Relaxed surfaces of Er2RhB6 (Pbam)

Miller indices refer to the conventional cell with roughly a = 9.1 Å, b = 11.4 Å, c = 3.6 Å. A slab's termination, or an adsorbate's site, needn't be the most stable one. Unless it was free, the lattice is the bulk crystal's, which may come from another functional.

A (301) slab with B2Er4 beyond the crystal's formula (B110Er40Rh18), relaxed in r2SCAN:
168
Lattice="11.4324 0 0 0 14.1778 0 0 0 26.5271" pbc="T T F"
Er 1.652 11.874 7.655
B 10.679 4.483 7.925
Er 0.824 6.569 8.122
Er 10.385 1.782 8.216
B 9.169 4.071 8.317
Er 9.898 10.886 8.264
Rh 9.503 6.27 8.429
B 8.837 8.545 8.412
B 11 13.233 8.414
B 9.32 13.426 8.398
B 0.622 3.88 8.609
Er 4.213 5.881 8.696
B 10.508 8.395 8.69
B 4.699 8.427 8.775
B 3.07 8.151 8.927
B 5.294 3.452 8.981
B 3.724 3.305 9.134
Rh 3.644 10.349 9.127
B 6.53 12.977 9.062
Er 4.797 0.868 9.172
B 8.121 12.465 9.192
B 3.357 12.709 9.16
Er 6.684 10.154 9.261
Rh 7.773 0.571 9.42
B 8.369 2.908 9.379
Er 7.159 5.189 9.44
B 7.774 7.695 9.384
B 6.012 7.574 9.531
B 5.01 12.346 9.579
B 6.651 2.632 9.662
B 0.916 2.685 9.74
Er 1.495 0.199 9.804
B 0.306 11.948 9.809
B 2.672 2.422 10.041
Rh 2.057 4.685 10.087
B 10.679 7.269 10.071
B 2.086 11.836 10.068
B 2.407 7.019 10.166
Er 0.999 9.355 10.234
B 8.967 6.838 10.489
B 9.314 1.996 10.581
Er 10.424 4.518 10.569
Rh 9.426 9.092 10.609
B 8.754 11.348 10.553
B 11.09 1.865 10.749
B 0.771 6.621 10.765
Er 9.988 13.678 10.756
B 10.505 11.14 10.865
B 4.81 11.186 10.929
B 5.348 6.279 11.058
B 6.499 1.532 11.156
B 3.599 6.125 11.225
Er 4.24 8.636 11.188
B 3 10.96 11.264
Rh 3.675 13.211 11.339
B 3.294 1.351 11.391
Er 4.741 3.664 11.504
B 8.15 1.128 11.645
Rh 7.748 3.419 11.662
B 7.827 10.486 11.737
Er 6.725 12.986 11.658
B 8.367 5.704 11.78
B 4.966 0.937 11.89
Er 7.149 7.984 11.879
B 6.066 10.347 11.918
B 6.606 5.445 12.045
B 0.928 5.474 12.117
B 0.357 0.577 12.225
Er 1.465 2.943 12.272
B 10.685 10.025 12.294
B 2.112 0.443 12.4
B 2.694 5.208 12.391
Rh 2.027 7.503 12.505
B 2.414 9.855 12.6
Er 0.986 12.132 12.565
Er 10.438 7.284 12.769
B 9.007 9.608 12.802
B 9.301 4.779 12.917
Rh 9.409 11.9 12.87
B 8.751 0.024 12.981
Er 9.991 2.291 13.071
B 11.099 4.653 13.092
B 0.753 9.391 13.061
B 10.531 13.928 13.256
B 4.815 13.971 13.271
B 5.383 9.068 13.435
B 6.469 4.33 13.466
Er 4.275 11.43 13.457
B 3.035 13.697 13.546
B 3.585 8.943 13.61
Rh 3.693 1.821 13.658
B 3.291 4.113 13.725
Er 4.722 6.437 13.758
B 8.131 3.866 13.928
Er 6.703 1.59 13.962
Rh 7.744 6.218 14.023
B 8.41 8.513 14.137
B 7.828 13.279 14.127
B 4.969 3.696 14.233
Er 7.182 10.778 14.255
B 6.073 13.145 14.302
B 6.644 8.247 14.41
B 0.889 8.276 14.482
B 0.35 3.374 14.61
Er 1.433 5.737 14.648
B 10.682 12.784 14.637
B 2.651 8.017 14.748
B 2.111 3.235 14.79
Er 1.009 0.736 14.869
Rh 2.031 10.302 14.866
B 2.433 12.594 14.882
Er 10.458 10.057 15.023
B 9.01 12.37 15.136
Rh 9.391 0.511 15.188
B 8.716 2.761 15.263
Er 9.956 5.085 15.339
B 9.316 7.596 15.302
B 0.783 12.19 15.371
B 11.064 7.443 15.469
B 10.526 2.536 15.598
B 4.789 2.581 15.662
Er 4.272 0.044 15.771
B 6.487 7.101 15.762
B 5.373 11.856 15.778
Rh 3.709 4.63 15.918
B 3.598 11.725 15.946
B 3.038 2.373 15.974
B 3.251 6.884 16.038
Er 4.708 9.203 15.959
Er 6.715 4.366 16.293
B 8.123 6.703 16.361
Rh 7.774 9.037 16.441
B 7.803 1.886 16.459
B 4.963 6.452 16.456
B 8.388 11.3 16.486
B 6.023 1.774 16.718
Er 7.211 13.523 16.723
B 6.632 11.036 16.787
B 10.726 1.375 16.948
B 0.935 11.09 16.866
B 0.296 6.147 16.996
B 2.058 6.026 17.143
Er 1.443 8.533 17.088
B 2.653 10.813 17.148
Rh 2.057 13.151 17.107
B 2.405 1.256 17.336
Er 0.968 3.567 17.266
B 9.074 1.012 17.367
Rh 9.361 3.372 17.4
B 9.441 10.416 17.393
Er 10.514 12.853 17.355
B 0.813 0.744 17.465
B 11.011 10.269 17.547
B 8.786 5.571 17.601
B 4.792 5.326 17.837
B 10.416 5.294 17.752
Er 9.929 7.841 17.832
B 6.338 9.842 17.918
B 3.604 0.296 18.129
B 5.284 0.489 18.113
B 3.121 5.177 18.115
Rh 3.787 7.451 18.098
B 3.453 9.651 18.21
Er 4.182 2.835 18.263
Er 4.668 11.94 18.312
Er 6.54 7.152 18.405
B 4.963 9.238 18.602
Er 7.368 1.848 18.872

A (301) slab with Er2 beyond the crystal's formula (B108Er38Rh18), relaxed in r2SCAN:
164
Lattice="11.4324 0 0 0 14.1778 0 0 0 26.1377" pbc="T T F"
Er 10.043 11.195 7.676
Er 4.172 5.919 7.92
B 4.737 8.483 7.954
B 5.254 3.523 8.189
B 3.137 8.243 8.246
B 6.51 12.985 8.335
Er 4.75 0.86 8.411
B 3.664 3.375 8.359
Rh 3.681 10.365 8.425
B 3.333 12.67 8.4
Er 6.655 10.256 8.534
Er 7.236 5.186 8.613
B 6.152 7.674 8.562
B 8.053 12.478 8.553
B 7.85 7.796 8.719
Rh 7.618 0.577 8.794
B 8.305 2.86 8.794
B 4.967 12.36 8.796
B 6.613 2.689 8.873
Er 1.473 0.136 8.95
B 0.958 2.726 9.17
B 2.075 11.837 9.244
B 0.36 11.936 9.244
B 2.638 2.414 9.278
Rh 2.072 4.62 9.421
B 2.407 7.041 9.394
B 10.63 7.268 9.421
Er 1.017 9.323 9.498
Er 10.461 4.467 9.636
B 9.011 6.827 9.571
Rh 9.414 9.105 9.71
B 9.338 2.011 9.777
B 8.766 11.372 9.785
B 11.115 1.884 9.933
B 0.741 6.635 9.911
Er 9.954 13.69 9.881
B 10.53 11.139 10.135
B 4.809 11.199 10.168
B 5.364 6.214 10.319
B 6.455 1.572 10.394
B 3.601 6.121 10.429
Er 4.3 8.624 10.41
B 3.014 10.946 10.466
B 3.27 1.324 10.614
Rh 3.656 13.184 10.611
Er 4.722 3.667 10.711
B 8.154 1.156 10.88
B 8.385 5.679 10.94
Er 6.698 12.981 10.897
Rh 7.697 3.388 10.963
B 7.838 10.482 10.966
B 4.933 0.938 11.131
Er 7.17 7.979 11.116
B 6.079 10.361 11.127
B 6.631 5.433 11.243
B 0.904 5.483 11.292
B 0.353 0.578 11.427
B 10.677 10.016 11.544
B 2.094 0.428 11.614
Er 1.477 2.952 11.573
B 2.686 5.247 11.627
Rh 2.045 7.505 11.704
B 2.433 9.816 11.794
Er 0.985 12.135 11.802
Er 10.441 7.292 12.038
B 9.01 9.597 12.002
B 9.313 4.789 12.095
Rh 9.401 11.897 12.096
B 8.757 0.035 12.187
Er 9.994 2.292 12.269
B 11.076 4.673 12.265
B 0.75 9.405 12.302
B 10.524 13.926 12.445
B 4.789 13.959 12.503
B 6.474 4.313 12.693
B 5.382 9.051 12.683
Er 4.261 11.419 12.682
B 3.599 8.939 12.839
B 3.016 13.709 12.806
Rh 3.679 1.81 12.897
B 3.295 4.136 12.976
Er 4.741 6.434 12.992
Er 6.692 1.586 13.145
B 8.138 3.884 13.161
Rh 7.754 6.21 13.241
B 8.417 8.489 13.332
B 7.833 13.259 13.298
B 4.959 3.707 13.445
Er 7.171 10.779 13.455
B 6.05 13.146 13.455
B 6.643 8.239 13.635
B 0.908 8.272 13.692
B 10.682 12.793 13.836
B 0.356 3.347 13.873
Er 1.439 5.728 13.869
B 2.119 3.231 14.043
B 2.675 7.985 13.951
Rh 2.031 10.3 14.042
Er 0.991 0.727 14.1
B 2.422 12.601 14.136
Er 10.447 10.063 14.335
B 8.999 12.381 14.343
Rh 9.388 0.515 14.433
B 8.747 2.773 14.51
B 9.339 7.592 14.523
Er 9.955 5.068 14.565
B 0.756 12.182 14.594
B 11.08 7.442 14.711
B 10.528 2.536 14.846
B 4.802 2.587 14.895
Er 4.263 0.041 15.022
B 6.499 7.082 15.007
B 5.353 11.836 15.011
B 3.047 2.34 15.198
Rh 3.735 4.632 15.174
Er 4.734 9.216 15.241
B 3.594 11.716 15.172
B 3.279 6.863 15.257
Er 6.71 4.353 15.427
B 8.162 6.696 15.523
Rh 7.776 9.013 15.527
B 7.831 1.899 15.709
B 4.978 6.447 15.744
B 8.418 11.251 15.672
Er 7.132 13.573 15.727
B 6.069 1.806 15.819
B 6.624 10.999 15.97
B 0.903 11.058 16.003
B 10.692 1.385 16.227
B 0.318 6.135 16.205
Er 1.478 8.508 16.256
B 2.094 6.009 16.36
B 2.667 10.826 16.352
Rh 2.018 13.092 16.428
Er 0.971 3.553 16.502
B 2.421 1.193 16.566
Er 10.415 12.875 16.64
B 0.802 0.752 16.717
B 9.025 0.979 16.744
Rh 9.36 3.4 16.716
B 8.795 5.606 16.859
B 11.073 10.262 16.894
B 9.357 10.36 16.893
B 10.475 5.294 16.968
Er 9.959 7.884 17.187
B 3.128 5.159 17.344
B 4.82 5.331 17.265
Rh 3.815 7.443 17.344
B 6.465 9.837 17.342
B 3.582 0.224 17.418
Er 4.197 2.833 17.524
B 5.281 0.346 17.575
B 3.379 9.72 17.584
Er 4.778 11.942 17.603
Er 6.682 7.159 17.726
B 8.1 9.527 17.738
Rh 7.751 11.832 17.713
B 7.769 4.645 17.779
B 4.922 9.212 17.803
B 6.179 4.497 17.948
B 8.296 13.955 17.892
Er 7.26 2.101 18.218
B 6.696 13.714 18.184
Er 1.389 11.003 18.461

A (301) slab with Er4 beyond the crystal's formula (B108Er40Rh18), relaxed in r2SCAN:
166
Lattice="11.4324 0 0 0 14.1778 0 0 0 26.5271" pbc="T T F"
Er 4.171 3.243 7.611
B 5.253 0.914 7.847
B 3.661 0.729 8.021
Er 4.768 12.508 8.094
Er 7.278 2.456 8.216
Er 6.868 7.314 8.246
B 8.315 0.153 8.448
B 7.882 4.968 8.445
Rh 7.621 12.283 8.37
B 6.189 4.8 8.48
B 6.582 0.055 8.572
Er 1.484 11.563 8.694
B 0.973 14.133 8.802
B 0.424 9.193 8.946
B 2.645 13.844 8.868
Rh 2.076 1.863 9.097
B 2.386 4.222 9.126
B 10.643 4.477 9.082
B 2.017 9.061 9.101
Er 0.953 6.576 9.162
Er 10.483 1.691 9.292
B 9.054 3.999 9.262
Er 9.885 10.865 9.358
B 9.375 13.44 9.397
Rh 9.414 6.254 9.478
B 8.806 8.528 9.493
B 0.744 3.852 9.555
B 10.501 8.349 9.619
B 11.124 13.272 9.563
Er 4.246 5.906 9.771
B 4.829 8.409 9.786
B 5.426 3.536 9.884
B 3.12 8.158 9.953
B 6.436 13.012 10.022
B 3.631 3.386 10.086
Rh 3.627 10.406 10.135
B 3.268 12.705 10.218
Er 4.729 0.941 10.375
Er 6.679 10.189 10.378
B 8.152 12.549 10.454
Rh 7.704 0.648 10.609
B 8.398 2.883 10.591
B 7.827 7.689 10.606
B 6.068 7.583 10.708
B 4.927 12.322 10.733
Er 7.178 5.199 10.793
B 0.911 2.698 10.94
B 6.644 2.679 10.892
B 0.319 11.991 11.016
Er 1.468 0.17 11.209
B 10.664 7.238 11.154
B 2.078 11.833 11.227
B 2.704 2.477 11.266
Rh 2.053 4.721 11.334
B 2.437 7.036 11.35
Er 0.968 9.373 11.469
Er 10.444 4.498 11.672
B 9.014 6.823 11.666
Rh 9.41 9.104 11.667
B 8.74 11.402 11.726
B 9.318 2.015 11.769
B 11.08 1.875 11.932
B 0.772 6.654 11.868
Er 9.976 13.691 11.888
B 10.51 11.141 12.008
B 4.789 11.179 12.077
B 6.469 1.553 12.337
B 5.357 6.269 12.262
Er 4.256 8.646 12.26
B 3.614 6.145 12.378
B 3.003 10.928 12.388
Rh 3.652 13.197 12.525
B 3.289 1.359 12.628
Er 4.749 3.67 12.585
Er 6.682 12.985 12.75
B 8.136 1.125 12.816
Rh 7.754 3.43 12.896
B 7.82 10.485 12.867
B 8.403 5.728 13.006
B 6.052 10.364 13.039
B 4.957 0.919 13.102
Er 7.158 7.998 13.057
B 0.909 5.495 13.252
B 6.625 5.451 13.276
B 10.673 10.028 13.425
B 0.336 0.582 13.488
Er 1.442 2.948 13.47
B 2.687 5.219 13.521
Rh 2.038 7.517 13.631
B 2.104 0.462 13.66
B 2.42 9.822 13.711
Er 0.966 12.14 13.777
Er 10.465 7.277 13.942
B 9.005 9.587 13.899
Rh 9.368 11.928 14.002
B 8.719 0.019 14.139
B 9.33 4.801 14.149
B 0.753 9.394 14.19
Er 9.972 2.301 14.267
B 11.073 4.678 14.265
B 10.505 13.945 14.45
B 4.794 13.983 14.519
B 5.364 9.072 14.595
Er 4.26 11.433 14.639
B 6.488 4.292 14.659
B 3.601 8.932 14.758
B 3.024 13.723 14.801
Rh 3.694 1.842 14.86
B 3.298 4.124 14.861
Er 4.728 6.449 14.855
Er 6.684 1.573 15.058
B 8.153 3.91 15.177
Rh 7.769 6.226 15.193
B 8.42 8.47 15.261
Er 7.184 10.777 15.318
B 7.794 13.291 15.3
B 4.948 3.709 15.373
B 6.035 13.134 15.511
B 6.627 8.248 15.587
B 0.928 8.267 15.635
Er 1.462 5.748 15.734
B 0.352 3.364 15.82
B 10.643 12.802 15.794
B 2.11 3.257 15.922
B 2.682 8.064 15.936
Rh 1.987 10.299 15.918
Er 0.963 0.758 16.149
B 2.435 12.576 16.073
Er 10.445 10.006 16.152
B 8.985 12.419 16.31
Rh 9.343 0.541 16.393
B 9.347 7.56 16.441
B 0.72 12.112 16.505
B 8.836 2.788 16.575
B 11.142 7.411 16.643
B 10.545 2.538 16.741
Er 9.962 5.041 16.756
B 4.784 2.598 16.909
B 3.09 2.419 17.034
Rh 3.698 4.693 17.049
B 6.461 7.095 16.972
B 5.408 11.853 16.964
B 3.659 11.684 17.13
Er 4.169 0.082 17.169
Er 4.767 9.256 17.235
B 3.337 6.948 17.265
B 7.733 1.886 17.426
Er 6.669 4.371 17.365
B 4.927 6.47 17.445
B 8.102 6.725 17.401
Rh 7.792 9.084 17.43
B 6.14 1.753 17.581
B 6.689 10.991 17.725
B 8.361 11.28 17.66
Er 7.2 13.561 17.834
B 0.472 6.147 18.047
B 0.866 10.891 17.955
B 2.166 5.979 18.082
B 2.599 10.794 18.079
Rh 1.905 12.841 18.157
Er 1.151 3.633 18.281
Er 1.562 8.491 18.312
Er 10.484 12.617 18.433
B 9.377 10.218 18.506
B 10.969 10.033 18.68
Er 9.888 7.704 18.916

A (301) slab with Er2Rh beyond the crystal's formula (B114Er40Rh20), relaxed in r2SCAN:
174
Lattice="11.4324 0 0 0 14.1778 0 0 0 26.5271" pbc="T T F"
Er 4.175 3.21 7.59
B 5.278 0.831 7.832
B 6.469 10.237 7.923
B 3.68 0.68 7.995
Rh 3.607 8.212 8.042
Er 4.828 12.389 8.086
Er 7.278 2.409 8.214
Er 6.736 7.439 8.176
B 7.969 9.771 8.309
B 8.323 0.084 8.428
B 7.844 4.951 8.428
Rh 7.633 11.981 8.414
B 6.183 4.74 8.486
B 5.052 9.621 8.514
B 6.622 14.133 8.539
Er 1.514 11.551 8.699
B 0.987 14.116 8.785
B 2.663 13.818 8.866
B 1.96 8.971 9.031
B 0.379 9.138 8.966
Rh 2.094 1.837 9.075
B 2.376 4.177 9.118
B 10.631 4.475 9.054
Er 0.912 6.508 9.139
B 9.044 4.002 9.234
Er 10.475 1.675 9.271
Rh 9.382 6.26 9.417
B 8.755 8.611 9.37
Er 9.972 10.887 9.422
B 9.37 13.406 9.388
B 0.735 3.832 9.546
B 11.136 13.266 9.542
Er 4.216 5.896 9.728
B 10.483 8.325 9.663
B 4.822 8.438 9.804
B 5.425 3.528 9.86
B 6.469 13.008 10.036
B 3.642 3.367 10.074
B 3.022 8.179 10.126
Rh 3.66 10.412 10.155
B 3.294 12.71 10.214
Er 4.743 0.918 10.35
Er 6.702 10.221 10.536
B 8.171 12.554 10.47
Rh 7.709 0.631 10.604
B 8.4 2.892 10.578
B 7.83 7.698 10.572
B 6.052 7.566 10.743
Er 7.166 5.208 10.776
B 4.949 12.357 10.763
B 0.916 2.688 10.926
B 6.647 2.68 10.88
B 0.356 11.977 11.032
B 10.659 7.224 11.14
Er 1.489 0.16 11.185
B 2.107 11.826 11.234
B 2.715 2.473 11.256
Rh 2.05 4.713 11.325
B 2.433 7.036 11.384
Er 0.982 9.358 11.471
B 9.003 6.835 11.639
Rh 9.392 9.121 11.647
B 9.324 2.009 11.74
Er 10.44 4.5 11.655
B 8.768 11.409 11.764
B 11.09 1.868 11.913
B 0.75 6.621 11.88
Er 9.994 13.69 11.873
B 10.532 11.14 12.028
B 4.79 11.19 12.118
B 5.36 6.285 12.242
B 6.474 1.567 12.331
Er 4.26 8.641 12.301
B 3.617 6.13 12.394
B 3.018 10.911 12.399
Rh 3.685 13.208 12.525
B 3.3 1.368 12.617
Er 4.739 3.67 12.576
B 8.142 1.135 12.805
Er 6.707 12.994 12.766
Rh 7.752 3.438 12.889
B 7.837 10.488 12.905
B 8.406 5.734 12.992
B 4.965 0.934 13.096
Er 7.159 7.997 13.06
B 6.054 10.367 13.088
B 0.903 5.486 13.259
B 6.619 5.46 13.268
B 0.337 0.58 13.439
B 10.681 10.013 13.431
Er 1.443 2.95 13.467
B 2.69 5.212 13.535
B 2.121 0.458 13.622
Rh 2.035 7.508 13.638
B 2.426 9.812 13.722
Er 0.991 12.13 13.761
B 9.016 9.579 13.91
Er 10.455 7.277 13.952
Rh 9.401 11.916 14.002
B 8.734 0.036 14.128
B 9.333 4.816 14.133
Er 9.977 2.305 14.226
B 0.758 9.38 14.196
B 11.076 4.662 14.285
B 10.506 13.935 14.409
B 4.816 13.985 14.5
B 6.466 4.326 14.647
B 5.373 9.079 14.614
Er 4.278 11.435 14.654
B 3.607 8.937 14.787
B 3.052 13.715 14.763
Rh 3.676 1.825 14.88
B 3.287 4.111 14.889
Er 4.724 6.446 14.872
Er 6.698 1.588 15.057
B 8.149 3.91 15.143
Rh 7.766 6.234 15.203
B 8.432 8.474 15.272
Er 7.205 10.786 15.342
B 7.823 13.299 15.293
B 4.943 3.723 15.387
B 6.072 13.148 15.495
B 0.931 8.267 15.647
B 6.632 8.259 15.602
B 0.336 3.381 15.785
Er 1.45 5.739 15.752
B 10.665 12.768 15.764
B 2.684 8.055 15.949
Rh 1.993 10.315 15.923
Er 0.986 0.725 15.991
B 2.114 3.249 15.955
B 2.455 12.571 16.057
Er 10.459 10.028 16.177
B 9.011 12.414 16.313
Rh 9.376 0.535 16.372
B 8.738 2.768 16.401
B 9.358 7.579 16.453
B 0.753 12.116 16.491
B 10.538 2.509 16.723
B 11.141 7.419 16.667
Er 9.932 5.051 16.799
B 4.767 2.622 16.865
B 6.451 7.114 16.981
B 5.42 11.859 16.985
Er 4.256 0.06 17.105
Rh 3.666 4.686 17.111
B 3.654 11.718 17.139
B 3.039 2.335 17.158
B 3.327 6.945 17.293
Er 4.759 9.272 17.256
Er 6.628 4.438 17.388
B 8.092 6.77 17.409
B 7.676 1.975 17.496
B 4.915 6.472 17.473
Rh 7.81 9.11 17.452
B 6.095 1.809 17.561
B 6.704 11.008 17.742
B 8.379 11.307 17.661
Er 7.23 13.573 17.829
B 10.768 1.326 18.013
B 0.467 6.206 18.041
B 0.905 10.991 17.988
B 2.128 5.996 18.099
B 2.607 10.863 18.099
Rh 1.917 13.144 18.113
B 2.253 1.176 18.218
Er 1.562 8.538 18.313
Er 1.02 3.508 18.351
Er 10.544 12.735 18.441
Rh 9.323 2.734 18.485
B 9.397 10.266 18.533
B 0.753 0.71 18.604
B 10.994 10.116 18.695
Er 9.891 7.736 18.937

A (301) slab with Er10Rh2 beyond the crystal's formula (B108Er46Rh20), relaxed in r2SCAN:
174
Lattice="11.4324 0 0 0 14.1778 0 0 0 29.3907" pbc="T T F"
Er 4.832 12.186 8.035
Er 1.642 11.311 8.5
Er 0.839 6.721 9.013
Er 10.25 1.945 9.149
Rh 9.753 7.799 9.247
Er 9.94 10.769 9.248
Er 4.254 5.898 9.551
B 4.724 8.443 9.606
B 5.308 3.528 9.825
B 3.077 8.154 9.765
B 6.497 12.917 9.825
Rh 3.761 10.396 9.89
B 3.709 3.388 9.96
B 3.342 12.699 9.958
Er 4.769 0.928 10.064
Er 7.314 5.219 10.195
Er 6.699 10.201 10.216
B 8.028 12.453 10.235
Rh 7.68 0.551 10.341
B 6.117 7.633 10.295
B 7.874 7.795 10.328
B 8.354 2.898 10.399
B 6.651 2.7 10.497
B 4.962 12.323 10.491
Er 1.465 0.188 10.585
B 0.858 2.704 10.578
B 2.586 2.461 10.771
B 0.391 11.798 10.756
B 2.121 11.829 10.93
Rh 2.083 4.716 10.958
B 2.441 7.037 11.044
B 10.682 7.218 10.987
Er 1 9.314 11.227
Er 10.454 4.508 11.318
B 9.021 6.875 11.301
B 9.31 1.955 11.45
B 8.772 11.389 11.438
Rh 9.373 9.143 11.527
Er 9.976 13.638 11.472
B 11.081 1.809 11.574
B 0.785 6.607 11.577
B 10.538 11.119 11.756
B 4.821 11.158 11.834
B 5.395 6.246 11.91
B 6.478 1.556 12.004
Er 4.278 8.625 12.045
B 3.633 6.116 12.074
B 3.059 10.918 12.109
B 3.254 1.341 12.188
Rh 3.629 13.208 12.181
Er 4.744 3.679 12.338
B 8.135 1.106 12.492
Rh 7.736 3.411 12.546
Er 6.702 12.984 12.486
B 8.398 5.675 12.571
B 7.848 10.485 12.636
B 4.925 0.965 12.717
Er 7.162 7.976 12.757
B 6.084 10.355 12.775
B 6.644 5.434 12.869
B 0.934 5.476 12.949
B 0.329 0.57 13.034
Er 1.452 2.945 13.102
B 2.082 0.441 13.21
B 10.683 10.014 13.197
B 2.71 5.225 13.256
Rh 2.071 7.492 13.364
B 2.435 9.817 13.432
Er 0.985 12.138 13.42
Er 10.451 7.289 13.656
B 9.01 9.612 13.707
Rh 9.404 11.907 13.715
B 8.753 0.017 13.783
B 9.327 4.799 13.759
Er 9.978 2.283 13.907
B 11.091 4.656 13.927
B 0.76 9.394 13.928
B 10.515 13.926 14.057
B 4.781 13.973 14.085
B 6.475 4.321 14.318
B 5.381 9.047 14.335
Er 4.268 11.422 14.315
B 3.009 13.7 14.382
Rh 3.664 1.813 14.51
B 3.609 8.933 14.479
B 3.292 4.116 14.594
Er 4.749 6.429 14.616
Er 6.684 1.591 14.774
B 8.14 3.904 14.797
Rh 7.768 6.207 14.88
B 7.823 13.264 14.911
B 8.423 8.497 15.009
B 4.958 3.698 15.073
Er 7.164 10.775 15.076
B 6.052 13.151 15.056
B 6.651 8.224 15.305
B 0.918 8.272 15.334
B 0.341 3.364 15.463
Er 1.455 5.737 15.484
B 10.672 12.803 15.462
B 2.106 3.221 15.632
B 2.68 8.003 15.608
Er 0.981 0.731 15.734
Rh 2.028 10.291 15.676
B 2.423 12.585 15.683
Rh 9.361 0.527 16.027
Er 10.447 10.059 15.97
B 8.998 12.38 15.959
B 8.722 2.795 16.134
B 9.35 7.578 16.181
B 0.749 12.184 16.194
Er 9.981 5.075 16.289
B 10.498 2.544 16.442
B 11.103 7.45 16.356
B 4.788 2.585 16.522
Er 4.27 0.043 16.633
B 5.348 11.843 16.616
B 6.508 7.055 16.674
B 3.035 2.345 16.819
Rh 3.697 4.609 16.845
B 3.584 11.712 16.755
B 3.298 6.914 16.898
Er 4.731 9.214 16.905
Er 6.689 4.341 17.052
B 8.178 6.679 17.203
Rh 7.803 8.989 17.21
B 7.799 1.904 17.316
B 8.373 11.28 17.282
Er 7.154 13.572 17.345
B 4.955 6.464 17.386
B 6.038 1.774 17.481
B 6.611 11.04 17.557
B 0.894 11.078 17.634
B 10.647 1.413 17.814
B 0.352 6.211 17.816
B 2.123 6.065 17.941
Er 1.457 8.56 17.919
Rh 2.059 13.055 17.863
B 2.661 10.808 17.952
B 2.412 1.145 18.089
Er 0.978 3.512 18.073
Er 10.433 12.884 18.164
B 8.992 0.982 18.347
B 0.751 0.802 18.404
Rh 9.35 3.304 18.433
B 9.312 10.369 18.461
B 8.847 5.559 18.619
B 11.041 10.4 18.634
B 10.574 5.316 18.813
Er 9.968 7.832 18.806
B 4.781 5.32 18.894
B 6.471 9.875 18.9
B 3.078 5.122 18.991
Rh 3.753 7.469 19.05
B 3.559 0.225 19.063
B 5.315 0.387 19.096
Er 4.118 2.8 19.196
B 3.404 9.744 19.156
Er 4.733 11.997 19.175
Er 6.663 7.091 19.327
B 7.723 4.632 19.43
B 8.09 9.499 19.433
Rh 7.671 11.802 19.5
B 6.124 4.492 19.566
B 4.936 9.281 19.566
B 8.356 14.043 19.626
Er 7.179 2.122 19.84
B 6.708 13.755 19.785
Rh 1.679 0.22 20.144
Er 1.493 11.428 20.142
Er 1.183 6.075 20.241
Er 10.593 1.299 20.378
Er 9.79 10.886 20.89
Er 6.6 10.011 21.356
